Relaxed point defects in AgGaZn2S4 (I-42m)

Each is one defect in a periodic cell, named by the atoms that it adds and removes. Nearby atoms may have rearranged, and its site needn't be the most stable one. Unless it was free, the lattice is the bulk crystal's, which may come from another functional.

Ag in place of one Ga atom (Ag7Ga5S24Zn12, charge -1, atomic moments summing to 0.8 μB), loosely relaxed in r2SCAN:
48
Lattice="2.7768 -8.3304 -5.3182 2.7768 8.3304 -5.3182 8.3304 -2.7768 5.3182" pbc="T T T"
Zn 5.577 -2.796 -8.037
S 6.897 -1.304 -6.914
S 4.189 1.313 -6.895
S 4.261 -4.243 -6.712
Ag 8.221 -2.714 -5.394
Ga 5.562 -5.511 -5.326
Ag 2.799 -2.735 -5.302
Ag 13.841 -2.746 -5.281
Ag 5.557 0.014 -5.349
Ag 2.842 2.664 -5.34
Ag 8.344 2.743 -5.272
Ga 5.557 5.485 -5.312
S 4.281 -6.807 -3.977
S 9.752 -1.257 -3.993
S 12.367 -4.269 -3.931
S 6.833 -4.229 -3.924
S 4.288 4.196 -3.935
S 4.161 -1.356 -3.781
S 6.954 1.358 -3.777
Zn 5.595 -8.342 -2.758
Zn 2.741 -5.544 -2.721
Zn 8.322 -5.538 -2.667
Zn 11.036 -2.754 -2.727
Zn 8.343 5.542 -2.656
Zn 5.488 -2.77 -2.608
Zn 2.765 -0.062 -2.572
Zn 8.351 0.04 -2.6
Zn 5.622 2.76 -2.61
Zn 11.103 2.775 -2.628
S 9.605 -9.603 -1.384
S 7.028 -7.037 -1.419
S 4.05 -4.145 -1.358
S 9.616 -4.07 -1.387
S 7.074 -1.52 -1.361
S 4.053 1.512 -1.358
S 1.439 -1.524 -1.286
S 9.678 1.472 -1.293
S 7.05 4.112 -1.315
Ga 8.3 -8.311 -0.019
Ga 8.36 -2.781 0.02
Ag 5.578 0.007 -0.043
Ga 8.342 2.78 0.011
S 9.578 -7.006 1.346
S 4.114 -1.531 1.325
S 7.067 -4.06 1.396
S 9.631 -1.507 1.426
S 7.041 1.496 1.374
Zn 8.336 0.007 2.664

Zn in place of one S atom (Ag6Ga6S23Zn13, charge +2), relaxed in r2SCAN:
48
Lattice="2.7768 -8.3304 -5.3182 2.7768 8.3304 -5.3182 8.3304 -2.7768 5.3182" pbc="T T T"
Zn 5.562 -2.814 -8.024
Zn 8.619 -0.349 -7.659
Zn 5.197 3.064 -7.664
S 4.275 1.224 -6.75
S 4.246 -4.256 -6.719
S 6.797 -1.284 -6.718
Ga 5.637 -5.473 -5.45
Ag 2.811 -2.718 -5.356
Ag 2.825 2.769 -5.372
Ag 8.295 -2.77 -5.319
Ga 5.576 0.031 -5.275
Ga 11.123 0.019 -5.28
Zn 4.08 -7.054 -3.993
S 4.273 -1.266 -3.954
S 9.819 -1.279 -3.956
S 4.292 4.259 -3.95
S 6.798 -4.299 -3.932
S 12.385 -4.281 -3.914
S 6.866 1.306 -3.93
Zn 8.351 -5.573 -2.698
Zn 11.032 -2.81 -2.684
Zn 5.542 -2.746 -2.678
Zn 2.785 0.032 -2.703
Zn 5.602 2.797 -2.651
Zn 8.344 0.006 -2.65
S 9.647 -9.566 -1.366
S 7.047 -7.03 -1.362
S 4.072 -4.059 -1.367
S 9.588 -4.084 -1.393
S 1.543 -1.456 -1.365
S 7.046 -1.495 -1.411
S 4.086 1.48 -1.403
S 9.64 1.501 -1.388
S 7.058 4.098 -1.365
Ag 10.918 5.369 -0.196
Ag 5.608 0.027 -0.05
Ag 5.564 -5.537 0.021
Ga 2.798 -2.759 0.036
Ga 8.335 -2.757 -0.025
Ga 8.33 2.764 -0.02
S 9.64 -1.474 1.34
S 9.617 -6.952 1.355
S 7.058 -4.039 1.364
S 4.148 -1.485 1.355
S 7.057 1.489 1.361
Zn 8.353 -0.002 2.605
Zn 8.31 -5.49 2.673
Zn 5.61 -2.788 2.671

Zn in place of one S atom (Ag6Ga6S23Zn13, charge +4), loosely relaxed in r2SCAN:
48
Lattice="2.7768 -8.3304 -5.3182 2.7768 8.3304 -5.3182 8.3304 -2.7768 5.3182" pbc="T T T"
Zn 5.469 -2.822 -8.129
Zn 4.979 3.1 -7.698
Zn 8.54 -0.575 -7.65
S 4.262 1.186 -6.863
S 4.196 -4.243 -6.741
S 6.733 -1.437 -6.694
Ga 5.832 -5.266 -5.722
Ga 5.529 0.006 -5.401
Ag 8.257 -2.893 -5.334
Ga 11.097 -0.063 -5.211
Ga 5.518 5.585 -5.216
Ag 8.711 2.461 -4.602
S 12.354 -4.275 -3.995
S 9.733 -1.337 -3.976
S 4.181 -1.194 -4.039
S 6.792 1.216 -3.973
S 4.241 4.218 -3.989
S 6.661 -4.414 -3.798
Zn 8.538 -5.604 -2.764
Zn 5.498 -2.5 -2.767
Zn 11.015 -2.853 -2.75
Zn 2.725 0.065 -2.717
Zn 5.597 2.781 -2.736
Zn 8.318 -0.032 -2.649
Zn 8.34 5.538 -2.586
Zn 5.673 -5.343 -1.768
S 7.025 -7.136 -1.518
S 3.95 -3.98 -1.534
S 9.588 -9.537 -1.369
S 9.584 -4.096 -1.412
S 7.021 -1.492 -1.402
S 4.121 1.462 -1.429
S 9.627 1.484 -1.442
S 7.014 4.037 -1.387
S 1.567 -1.447 -1.348
Ag 10.865 5.352 -0.314
Ag 11.177 -0.036 -0.17
Ga 8.365 -2.739 -0.059
Ga 8.338 2.735 -0.054
Ag 11.115 -5.52 -0.038
Ag 5.568 0 -0.03
S 9.507 -6.897 1.294
S 4.159 -1.53 1.344
S 9.646 -1.438 1.294
S 7.086 1.421 1.3
S 7.103 -3.942 1.413
Zn 8.337 -0.052 2.592
Zn 8.325 -5.443 2.733

Zn in place of one S atom (Ag6Ga6S23Zn13, charge -2), loosely relaxed in r2SCAN:
48
Lattice="2.7768 -8.3304 -5.3182 2.7768 8.3304 -5.3182 8.3304 -2.7768 5.3182" pbc="T T T"
Zn 5.561 -2.652 -8.089
Zn 5.39 2.684 -7.938
Zn 8.495 -0.092 -7.749
S 4.272 -4.187 -6.941
S 6.876 -1.419 -6.585
S 4.164 1.21 -6.498
Ga 5.252 -5.925 -5.657
Ag 2.786 -2.973 -5.326
Ga 5.576 -0.085 -5.279
Ag 8.23 -2.943 -5.063
Ag 2.788 -6.839 -4.896
S 12.483 -4.09 -4.075
S 6.917 1.239 -3.971
S 4.318 4.343 -3.978
S 6.645 -4.525 -3.903
S 4.274 -1.4 -3.946
S 9.893 -1.346 -3.899
Zn 4.728 -6.607 -3.39
Zn 5.651 2.824 -2.775
Zn 5.563 -2.893 -2.664
Zn 2.81 -0.07 -2.695
Zn 8.398 -0.028 -2.661
Zn 8.243 -5.636 -2.624
Zn 11.152 -2.85 -2.608
S 4.183 1.482 -1.631
S 9.661 -9.643 -1.537
S 9.618 -4.152 -1.383
S 7.05 -1.523 -1.41
S 9.591 1.555 -1.359
S 7.02 4.122 -1.376
S 4.005 -4.064 -1.338
S 7.274 -7.181 -1.161
S 1.445 -1.266 -1.209
Ag 5.576 -5.631 -0.163
Ag 5.501 0.025 -0.069
Ga 8.347 -2.81 -0.041
Ga 2.794 -2.668 -0.024
Ga 8.344 2.877 0.019
Ag 11.066 0.107 0.063
Ga 8.63 -8.387 0.212
S 7.024 -4.091 1.306
S 9.617 -1.529 1.339
S 7.009 1.55 1.297
S 4.137 -1.497 1.396
S 9.565 -6.832 1.65
Zn 8.308 0.047 2.532
Zn 5.575 -2.831 2.605
Zn 8.305 -5.32 2.822

Zn in place of one S atom (Ag6Ga6S23Zn13, charge -4), loosely relaxed in r2SCAN:
48
Lattice="2.7768 -8.3304 -5.3182 2.7768 8.3304 -5.3182 8.3304 -2.7768 5.3182" pbc="T T T"
Zn 8.069 -0.199 -8.17
Zn 5.363 2.517 -8.214
Zn 5.497 -2.666 -8.041
S 4.232 -4.224 -6.913
S 6.808 -1.474 -6.512
S 4.129 1.207 -6.491
Ga 5.163 -5.906 -5.403
Ag 2.814 -2.953 -5.307
Ga 5.541 -0.077 -5.273
Ag 2.764 2.935 -5.253
Ag 8.468 -2.846 -5.102
Ag 3.366 -7.768 -4.531
S 12.431 -4.113 -4.078
S 6.914 1.273 -4.001
S 4.299 4.424 -3.959
S 6.869 -4.293 -3.914
S 4.253 -1.367 -3.905
S 9.948 -1.273 -3.857
Zn 4.853 -6.263 -3.044
Zn 5.608 2.842 -2.787
Zn 2.788 -0.006 -2.695
Zn 8.402 0.027 -2.677
Zn 8.238 -5.609 -2.614
Zn 5.586 -2.867 -2.625
Zn 11.139 -2.85 -2.597
S 4.112 1.561 -1.613
S 3.946 -3.888 -1.35
S 7.072 -1.447 -1.394
S 9.596 1.583 -1.37
S 7.071 4.102 -1.44
S 9.829 -9.775 -1.306
S 7.224 -7.244 -1.331
S 9.626 -4.133 -1.347
S 1.363 -1.226 -1.294
Ag 5.486 -5.668 -0.391
Ag 5.396 0.055 -0.11
Ga 8.327 -2.794 -0.047
Ga 2.796 -2.544 -0.015
Ga 8.278 2.83 0.05
Ga 8.571 -8.354 0.064
S 6.983 -4.119 1.23
S 9.591 -1.49 1.312
S 6.962 1.466 1.337
S 4.192 -1.499 1.449
S 9.549 -6.899 1.54
Zn 8.253 -0.013 2.632
Zn 8.315 -5.353 2.715
Zn 5.698 -2.762 2.655

Zn in place of one S atom (Ag6Ga6S23Zn13, charge +1, atomic moments summing to 0.6 μB), loosely relaxed in r2SCAN:
48
Lattice="2.7768 -8.3304 -5.3182 2.7768 8.3304 -5.3182 8.3304 -2.7768 5.3182" pbc="T T T"
Zn 5.567 -2.8 -8.015
Zn 8.48 -0.264 -7.725
Zn 5.29 2.838 -7.735
S 4.281 -4.248 -6.754
S 6.8 -1.33 -6.663
S 4.16 1.225 -6.596
Ga 5.577 -5.616 -5.447
Ag 2.809 -2.78 -5.359
Ag 8.34 -2.798 -5.287
Ga 5.56 0.004 -5.269
Ga 11.122 0.027 -5.277
S 6.807 -4.307 -3.975
S 6.891 1.293 -3.963
S 4.312 4.298 -3.964
Zn 4.114 -6.909 -3.922
S 12.396 -4.258 -3.916
S 4.269 -1.303 -3.947
S 9.838 -1.282 -3.937
Zn 8.317 -5.549 -2.71
Zn 5.563 -2.797 -2.699
Zn 2.825 0.036 -2.698
Zn 8.341 0.001 -2.654
Zn 5.64 2.819 -2.706
Zn 11.058 -2.813 -2.646
S 4.159 1.508 -1.497
S 9.657 -9.541 -1.366
S 7.043 -7.049 -1.38
S 4.043 -4.077 -1.399
S 9.588 -4.1 -1.38
S 7.041 -1.506 -1.411
S 1.534 -1.438 -1.371
S 9.623 1.519 -1.389
S 7.077 4.114 -1.39
Ag 10.961 5.431 -0.163
Ag 5.576 0.03 -0.066
Ag 5.571 -5.52 -0.022
Ga 8.335 -2.764 -0.02
Ga 2.81 -2.75 -0.001
Ag 11.068 0.061 0.048
Ga 8.329 2.795 -0.014
S 7.041 1.507 1.343
S 9.636 -7.002 1.397
S 7.049 -4.042 1.368
S 4.118 -1.456 1.363
S 9.612 -1.492 1.375
Zn 8.361 0.051 2.608
Zn 8.326 -5.503 2.667
Zn 5.617 -2.747 2.671

Zn in place of one S atom (Ag6Ga6S23Zn13, charge +3, atomic moments summing to 0.7 μB), loosely relaxed in r2SCAN:
48
Lattice="2.7768 -8.3304 -5.3182 2.7768 8.3304 -5.3182 8.3304 -2.7768 5.3182" pbc="T T T"
Zn 5.384 -2.816 -8.113
Zn 8.542 -0.525 -7.671
Zn 4.961 3.101 -7.633
S 6.706 -1.356 -6.764
S 4.224 1.178 -6.828
S 4.198 -4.253 -6.735
Ga 6.232 -4.866 -5.959
Ag 2.846 2.763 -5.451
Ag 8.137 -2.991 -5.449
Ga 5.516 -0.004 -5.38
Ag 2.803 -2.809 -5.305
Ga 11.094 -0.124 -5.225
Ga 5.478 5.589 -5.204
Ag 8.861 2.305 -4.622
S 12.343 -4.246 -4.031
S 9.681 -1.412 -4.032
S 4.199 -1.227 -4.01
S 6.822 1.212 -3.996
S 4.223 4.236 -3.949
S 6.592 -4.476 -3.632
Zn 11.004 -2.851 -2.75
Zn 8.519 -5.53 -2.749
Zn 5.52 -2.545 -2.733
Zn 8.314 -0.076 -2.657
Zn 2.739 0.081 -2.716
Zn 5.586 2.712 -2.739
Zn 8.334 5.545 -2.634
Zn 5.655 -5.341 -1.698
S 7.06 -7.172 -1.472
S 3.902 -3.989 -1.452
S 4.101 1.46 -1.452
S 9.621 1.466 -1.452
S 9.591 -9.559 -1.402
S 9.63 -4.098 -1.36
S 1.555 -1.453 -1.371
S 7.003 -1.47 -1.36
S 7.048 4.017 -1.448
Ag 10.88 5.357 -0.344
Ga 8.373 -2.729 -0.058
Ga 8.328 2.735 -0.069
Ag 5.534 0.067 -0.017
S 9.489 -6.955 1.316
S 4.137 -1.509 1.328
S 9.632 -1.429 1.311
S 7.067 1.464 1.319
S 7.086 -3.959 1.375
Zn 8.351 -0.009 2.611
Zn 8.317 -5.444 2.717

Zn in place of one S atom (Ag6Ga6S23Zn13, charge -1, atomic moments summing to 0.6 μB), loosely relaxed in r2SCAN:
48
Lattice="2.7768 -8.3304 -5.3182 2.7768 8.3304 -5.3182 8.3304 -2.7768 5.3182" pbc="T T T"
Zn 5.561 -2.651 -8.109
Zn 5.528 2.619 -7.925
Zn 8.338 -0.067 -7.813
S 4.234 -4.139 -6.959
S 6.849 -1.396 -6.599
S 4.183 1.225 -6.583
Ga 5.193 -5.913 -5.834
Ga 5.552 -0.054 -5.29
Ag 2.762 2.841 -5.251
Ga 11.179 -0.009 -5.186
Ag 8.189 -2.987 -5.147
Ag 3.302 -7.523 -5.02
S 12.483 -4.071 -4.069
S 4.256 -1.382 -3.969
S 6.914 1.249 -3.991
S 4.318 4.343 -3.964
S 6.565 -4.557 -3.856
S 9.808 -1.351 -3.915
Zn 4.91 -6.32 -3.436
Zn 5.671 2.827 -2.782
Zn 2.796 -0.057 -2.721
Zn 8.277 -5.595 -2.634
Zn 5.537 -2.838 -2.63
Zn 11.105 -2.839 -2.627
Zn 8.356 -0.014 -2.648
S 4.182 1.489 -1.658
S 9.597 -4.127 -1.361
S 7.023 -1.501 -1.386
S 9.608 1.521 -1.358
S 7.029 4.109 -1.36
S 9.697 -9.614 -1.281
S 4.008 -3.999 -1.299
S 1.458 -1.331 -1.252
S 7.131 -7.102 -1.236
Ag 5.583 -5.503 -0.057
Ag 5.463 0.054 -0.053
Ag 11.09 -5.719 0.003
Ga 8.325 -2.78 -0.012
Ga 2.82 -2.644 0.042
Ga 8.366 2.865 0.012
S 7.007 1.554 1.307
S 7.062 -4.051 1.406
S 9.581 -1.491 1.377
S 4.145 -1.449 1.475
S 9.617 -7.036 1.552
Zn 8.242 0.05 2.602
Zn 5.62 -2.756 2.736
Zn 8.365 -5.469 2.768

Zn in place of one S atom (Ag6Ga6S23Zn13, charge -3, atomic moments summing to 0.6 μB), relaxed in r2SCAN:
48
Lattice="2.7768 -8.3304 -5.3182 2.7768 8.3304 -5.3182 8.3304 -2.7768 5.3182" pbc="T T T"
Zn 5.525 -2.659 -8.056
Zn 5.362 2.755 -8
Zn 8.55 -0.077 -7.699
S 4.247 -4.212 -6.927
S 6.859 -1.423 -6.57
S 4.171 1.207 -6.542
Ga 5.222 -5.913 -5.553
Ag 2.777 -2.987 -5.313
Ga 5.559 -0.072 -5.28
Ag 8.233 -2.953 -5.051
Ga 11.615 -0.205 -4.981
Ag 2.827 -6.977 -4.913
S 12.455 -4.086 -4.055
S 6.898 1.263 -3.977
S 4.296 4.376 -3.972
S 6.658 -4.526 -3.87
S 4.265 -1.386 -3.93
S 9.812 -1.351 -3.861
Zn 4.677 -6.591 -3.247
Zn 5.625 2.839 -2.77
Zn 2.788 -0.046 -2.689
Zn 8.234 -5.699 -2.58
Zn 5.554 -2.887 -2.64
Zn 11.09 -2.835 -2.608
Zn 8.371 -0.009 -2.648
S 4.146 1.515 -1.612
S 9.608 -4.174 -1.385
S 7.032 -1.514 -1.385
S 9.582 1.604 -1.374
S 7.024 4.148 -1.413
S 3.995 -4.002 -1.295
S 7.421 -7.304 -1.108
S 1.414 -1.163 -1.145
Ag 5.566 -5.776 -0.348
Ag 5.48 0.05 -0.075
Ga 8.334 -2.834 -0.049
Ga 2.781 -2.602 -0.007
Ag 11.104 0.151 -0.01
Ga 8.322 2.903 0.005
S 7.001 -4.175 1.209
S 9.675 -1.537 1.246
S 7.015 1.559 1.281
S 4.135 -1.468 1.412
S 9.558 -6.714 1.722
Zn 5.611 -2.852 2.501
Zn 8.342 0.014 2.451
Zn 8.307 -5.215 2.849
S 6.986 -1.417 3.592

Zn in place of one Ag atom (Ag5Ga6S24Zn13, charge +1), loosely relaxed in r2SCAN:
48
Lattice="2.7768 -8.3304 -5.3182 2.7768 8.3304 -5.3182 8.3304 -2.7768 5.3182" pbc="T T T"
Zn 5.565 -2.779 -7.971
Zn 8.31 -0.038 -7.959
Zn 5.517 2.773 -7.963
S 4.248 -4.259 -6.709
S 6.825 -1.303 -6.678
S 4.252 1.281 -6.691
Ga 5.537 -5.571 -5.361
Zn 2.781 -8.321 -5.316
Ag 8.282 -2.826 -5.283
Ga 5.541 0.001 -5.307
Ga 11.108 -0.013 -5.295
Ag 2.776 2.779 -5.305
Ga 5.555 5.559 -5.287
S 4.173 -6.919 -4.019
S 12.49 -4.173 -4.026
S 9.803 -1.299 -3.958
S 6.772 -4.317 -3.915
S 4.245 -1.28 -3.927
S 6.836 1.295 -3.945
S 4.266 4.271 -3.931
Zn 8.336 -5.555 -2.677
Zn 11.102 -2.752 -2.665
Zn 2.769 0.021 -2.665
Zn 8.324 0.007 -2.673
Zn 5.565 2.776 -2.655
Zn 5.542 -2.762 -2.649
S 7.069 -7.087 -1.411
S 9.629 -4.068 -1.412
S 4.024 -4.046 -1.393
S 7.046 -1.487 -1.39
S 4.073 1.476 -1.379
S 9.635 1.486 -1.395
S 7.044 4.076 -1.372
S 9.706 -9.707 -1.298
S 1.402 -1.399 -1.285
Ag 5.55 -5.568 -0.037
Ag 11.099 -5.543 0.004
Ga 8.337 -2.784 -0.031
Ag 5.593 0.017 0.02
Ga 8.362 2.786 -0.04
S 7.042 -4.07 1.346
S 9.613 -7.031 1.384
S 4.083 -1.48 1.39
S 9.609 -1.499 1.368
S 7.097 1.523 1.383
Zn 8.313 -5.536 2.646
Zn 5.565 -2.804 2.644
Zn 8.348 -0.009 2.644

Zn in place of one Ga atom (Ag6Ga5S24Zn13, charge -1), loosely relaxed in r2SCAN:
48
Lattice="2.7768 -8.3304 -5.3182 2.7768 8.3304 -5.3182 8.3304 -2.7768 5.3182" pbc="T T T"
Zn 5.594 -2.774 -7.97
Zn 8.307 -0.041 -7.973
Zn 5.513 2.746 -7.967
S 4.263 -4.265 -6.703
S 6.85 -1.303 -6.735
S 4.238 1.289 -6.736
Ga 5.551 -5.547 -5.32
Ag 2.79 -2.754 -5.299
Ag 8.295 -2.767 -5.337
Ag 13.867 -2.772 -5.294
Zn 5.563 0.012 -5.323
Ag 2.793 2.745 -5.326
Ag 8.322 2.756 -5.285
Ga 5.563 5.529 -5.323
S 9.796 -1.27 -3.965
S 4.272 -6.833 -3.944
S 6.829 -4.26 -3.932
S 12.386 -4.271 -3.916
S 4.257 -1.293 -3.917
S 6.859 1.299 -3.89
S 4.278 4.249 -3.947
Zn 8.324 -5.545 -2.667
Zn 5.51 -2.759 -2.667
Zn 11.098 -2.733 -2.663
Zn 2.794 -0.045 -2.664
Zn 8.322 0.028 -2.658
Zn 5.587 2.764 -2.659
Zn 11.112 2.774 -2.655
S 9.61 -9.613 -1.384
S 7.033 -7.044 -1.404
S 4.057 -4.092 -1.382
S 9.615 -4.062 -1.389
S 1.476 -1.5 -1.353
S 7.05 -1.506 -1.38
S 4.05 1.497 -1.383
S 9.632 1.493 -1.359
S 7.052 4.075 -1.362
Ga 8.312 -8.319 -0.012
Ga 8.342 -2.773 -0.001
Ag 5.56 0.007 -0.022
Ga 8.346 2.789 0.004
S 9.608 -7.037 1.363
S 7.054 -4.059 1.376
S 4.078 -1.497 1.36
S 9.618 -1.499 1.398
S 7.046 1.497 1.372
Zn 5.554 -2.781 2.653
Zn 8.336 0.002 2.659

Ga in place of one S atom (Ag6Ga7S23Zn12, charge +1), loosely relaxed in r2SCAN:
48
Lattice="2.7768 -8.3304 -5.3182 2.7768 8.3304 -5.3182 8.3304 -2.7768 5.3182" pbc="T T T"
Zn 5.564 -2.801 -8.025
Zn 5.264 2.712 -7.784
Zn 8.667 -0.417 -7.619
S 6.762 -1.219 -6.759
S 4.341 -4.267 -6.737
S 4.063 1.268 -6.482
Ga 5.658 -5.737 -5.48
Ag 2.804 -2.835 -5.359
Ag 8.255 -2.706 -5.349
Ga 5.526 0.028 -5.26
Ga 11.11 0.066 -5.237
Ga 3.896 -6.693 -4.113
S 6.837 -4.331 -4.019
S 4.294 -1.354 -3.958
S 6.916 1.286 -3.985
S 12.364 -4.253 -3.895
S 9.829 -1.292 -3.941
S 4.332 4.308 -3.948
Zn 8.329 -5.541 -2.721
Zn 5.587 -2.851 -2.705
Zn 2.862 0.013 -2.731
Zn 8.342 -0.009 -2.654
Zn 5.687 2.825 -2.733
Zn 11.064 -2.782 -2.598
S 4.237 1.473 -1.56
S 7.043 -7.034 -1.373
S 4.014 -4.095 -1.434
S 9.601 -4.121 -1.365
S 7.057 -1.537 -1.419
S 9.591 1.541 -1.382
S 7.061 4.148 -1.373
S 9.658 -9.511 -1.331
S 1.56 -1.407 -1.342
Ag 10.904 5.386 -0.198
Ag 5.623 0.026 -0.078
Ag 5.555 -5.478 -0.029
Ga 2.826 -2.77 -0.012
Ga 8.342 -2.784 -0.013
Ga 8.3 2.808 -0.001
Ag 10.978 0.15 0.142
S 4.171 -1.484 1.336
S 9.594 -6.968 1.443
S 7.054 -4.053 1.384
S 9.595 -1.517 1.41
S 7.051 1.492 1.363
Zn 8.393 0.065 2.64
Zn 8.329 -5.48 2.714
Zn 5.642 -2.755 2.681

Ga in place of one S atom (Ag6Ga7S23Zn12, charge +3), relaxed in r2SCAN:
48
Lattice="2.7768 -8.3304 -5.3182 2.7768 8.3304 -5.3182 8.3304 -2.7768 5.3182" pbc="T T T"
Ga 6.236 0.677 -8.565
Zn 5.522 -2.853 -8.093
Zn 8.722 -0.409 -7.586
Zn 5.048 3.247 -7.511
S 4.339 1.173 -6.808
S 4.235 -4.243 -6.73
S 6.781 -1.298 -6.735
Ga 5.88 -5.253 -5.673
Ag 2.81 -2.708 -5.352
Ag 2.866 2.808 -5.433
Ag 8.295 -2.845 -5.288
Ga 5.587 0.004 -5.211
S 9.812 -1.282 -3.991
S 6.913 1.306 -3.965
S 4.309 4.267 -3.979
S 6.768 -4.332 -3.887
S 12.383 -4.264 -3.946
S 4.244 -1.261 -3.941
Zn 8.373 -5.618 -2.695
Zn 10.97 -2.834 -2.729
Zn 5.511 -2.719 -2.67
Zn 8.355 -0.008 -2.657
Zn 2.753 0.066 -2.719
Zn 5.65 2.794 -2.712
S 9.665 -9.551 -1.393
S 9.591 -4.102 -1.404
S 7.044 -1.492 -1.43
S 1.545 -1.43 -1.381
S 4.144 1.48 -1.439
S 9.659 1.514 -1.436
S 7.061 4.102 -1.396
S 7.062 -7.028 -1.338
S 4.068 -4.026 -1.336
Ag 10.961 5.431 -0.198
Ga 8.346 -2.747 -0.057
Ga 8.341 2.764 -0.073
Ga 8.374 -8.312 0.034
Ag 5.59 -5.504 -0.002
Ga 2.811 -2.699 0.041
Ag 5.65 0.031 -0.038
S 7.065 -3.999 1.34
S 9.678 -1.443 1.273
S 7.093 1.508 1.344
S 9.611 -6.932 1.351
S 4.173 -1.457 1.354
Zn 8.312 -5.438 2.632
Zn 8.372 -0.022 2.555
Zn 5.626 -2.774 2.661

Ga in place of one S atom (Ag6Ga7S23Zn12, charge -1), loosely relaxed in r2SCAN:
48
Lattice="2.7768 -8.3304 -5.3182 2.7768 8.3304 -5.3182 8.3304 -2.7768 5.3182" pbc="T T T"
Zn 8.294 -0.166 -8.092
Zn 5.374 2.685 -8.081
Zn 5.628 -2.713 -7.986
S 4.303 -4.181 -6.829
S 6.88 -1.384 -6.574
S 4.158 1.267 -6.542
Ga 5.448 -5.671 -5.449
Ag 2.815 -2.843 -5.329
Ga 5.577 -0.022 -5.313
Ag 8.379 -2.844 -5.18
Ag 2.736 2.856 -5.208
S 6.785 -4.34 -3.963
S 6.908 1.293 -3.98
S 4.333 4.339 -3.971
Ga 4.205 -6.918 -3.878
S 12.377 -4.227 -3.89
S 4.286 -1.312 -3.945
S 9.854 -1.264 -3.896
Zn 8.244 -5.567 -2.654
Zn 5.564 -2.838 -2.682
Zn 2.872 0.051 -2.695
Zn 5.655 2.833 -2.743
Zn 11.086 -2.767 -2.567
Zn 8.33 0.008 -2.647
S 4.014 -4.104 -1.451
S 4.178 1.562 -1.532
S 7.009 -7.122 -1.414
S 9.584 -4.105 -1.362
S 7.038 -1.502 -1.387
S 1.581 -1.423 -1.352
S 7.082 4.099 -1.361
S 9.665 -9.524 -1.335
S 9.613 1.525 -1.348
Ag 10.953 5.395 -0.186
Ag 5.587 -5.516 -0.085
Ag 5.496 0.039 -0.063
Ga 8.311 -8.254 0.038
Ga 2.895 -2.773 -0.019
Ga 8.338 -2.765 -0.001
Ga 8.322 2.801 0.034
S 9.527 -6.929 1.422
S 7.042 -4.048 1.374
S 4.21 -1.564 1.379
S 9.587 -1.491 1.418
S 7.001 1.518 1.354
Zn 8.344 0.096 2.638
Zn 8.315 -5.462 2.721
Zn 5.643 -2.766 2.721

Ga in place of one S atom (Ag6Ga7S23Zn12, charge -3), relaxed in r2SCAN:
48
Lattice="2.7768 -8.3304 -5.3182 2.7768 8.3304 -5.3182 8.3304 -2.7768 5.3182" pbc="T T T"
Zn 5.567 -2.683 -8.018
S 4.294 -4.202 -6.842
S 6.868 -1.394 -6.593
S 4.165 1.26 -6.54
Ga 5.352 -5.711 -5.283
Ag 2.825 -2.862 -5.331
Ga 5.565 -0.052 -5.335
Ag 8.441 -2.803 -5.203
S 6.88 -4.266 -3.96
S 12.334 -4.238 -3.981
S 6.882 1.266 -3.979
S 4.305 4.362 -3.983
Ga 4.086 -7.026 -3.858
S 4.287 -1.317 -3.929
S 9.909 -1.262 -3.891
Zn 5.587 2.81 -2.751
Zn 5.555 -8.329 -2.707
Zn 2.785 -5.575 -2.683
Zn 8.247 -5.572 -2.654
Zn 5.593 -2.847 -2.682
Zn 2.843 0.041 -2.673
Zn 8.351 -0.011 -2.673
Zn 11.131 -2.793 -2.586
S 1.515 -1.462 -1.455
S 4.118 1.576 -1.517
S 9.625 -9.621 -1.42
S 9.607 -4.105 -1.357
S 4.056 -4.004 -1.354
S 7.055 -1.483 -1.379
S 9.581 1.526 -1.371
S 7.056 4.074 -1.419
S 7.102 -7.106 -1.324
Ag 5.559 -5.564 -0.107
Ag 5.445 0.029 -0.1
Ga 8.45 -8.291 0.041
Ga 8.353 -2.767 -0.01
Ga 2.84 -2.666 -0.021
Ga 8.255 2.775 0.036
Ag 11.065 0.098 0.072
S 7.04 -4.065 1.329
S 4.155 -1.507 1.41
S 9.595 -1.484 1.39
S 6.962 1.453 1.358
S 9.596 -6.956 1.469
Zn 5.602 -2.785 2.642
Zn 8.302 -5.498 2.668
Zn 8.319 0.046 2.673
Ag 8.32 -2.82 5.261

Ga in place of one S atom (Ag6Ga7S23Zn12, charge +2, atomic moments summing to 0.6 μB), loosely relaxed in r2SCAN:
48
Lattice="2.7768 -8.3304 -5.3182 2.7768 8.3304 -5.3182 8.3304 -2.7768 5.3182" pbc="T T T"
Zn 5.58 -2.789 -8.037
Zn 8.68 -0.451 -7.578
Zn 5.194 2.925 -7.647
S 4.282 -4.237 -6.764
S 6.774 -1.251 -6.733
S 4.158 1.222 -6.6
Ga 5.678 -5.522 -5.505
Ag 2.823 -2.773 -5.352
Ag 8.288 -2.73 -5.344
Ga 5.562 0.023 -5.251
Ga 11.116 0.038 -5.25
Ga 3.731 -6.662 -4.247
S 6.831 -4.314 -3.961
S 12.376 -4.271 -3.907
S 4.282 -1.309 -3.942
S 9.831 -1.288 -3.942
S 6.895 1.292 -3.943
S 4.312 4.28 -3.948
Zn 8.348 -5.573 -2.694
Zn 5.568 -2.793 -2.691
Zn 2.826 0.031 -2.713
Zn 5.643 2.809 -2.693
Zn 11.043 -2.812 -2.646
Zn 8.348 -0.007 -2.644
S 4.163 1.478 -1.469
S 7.047 -7.05 -1.357
S 4.055 -4.092 -1.39
S 9.603 -4.116 -1.378
S 7.06 -1.528 -1.411
S 9.629 1.513 -1.383
S 7.056 4.111 -1.362
S 9.667 -9.536 -1.348
S 1.569 -1.438 -1.346
Ag 10.895 5.34 -0.23
Ag 5.623 0.01 -0.069
Ag 5.573 -5.524 0.013
Ga 2.827 -2.773 0.03
Ga 8.35 -2.784 -0.021
Ag 11.072 0.054 0.047
Ga 8.321 2.778 -0.014
S 7.044 1.494 1.347
S 9.627 -6.967 1.403
S 7.073 -4.057 1.378
S 4.176 -1.491 1.357
S 9.616 -1.498 1.378
Zn 8.366 0.043 2.587
Zn 8.327 -5.487 2.707
Zn 5.625 -2.806 2.672
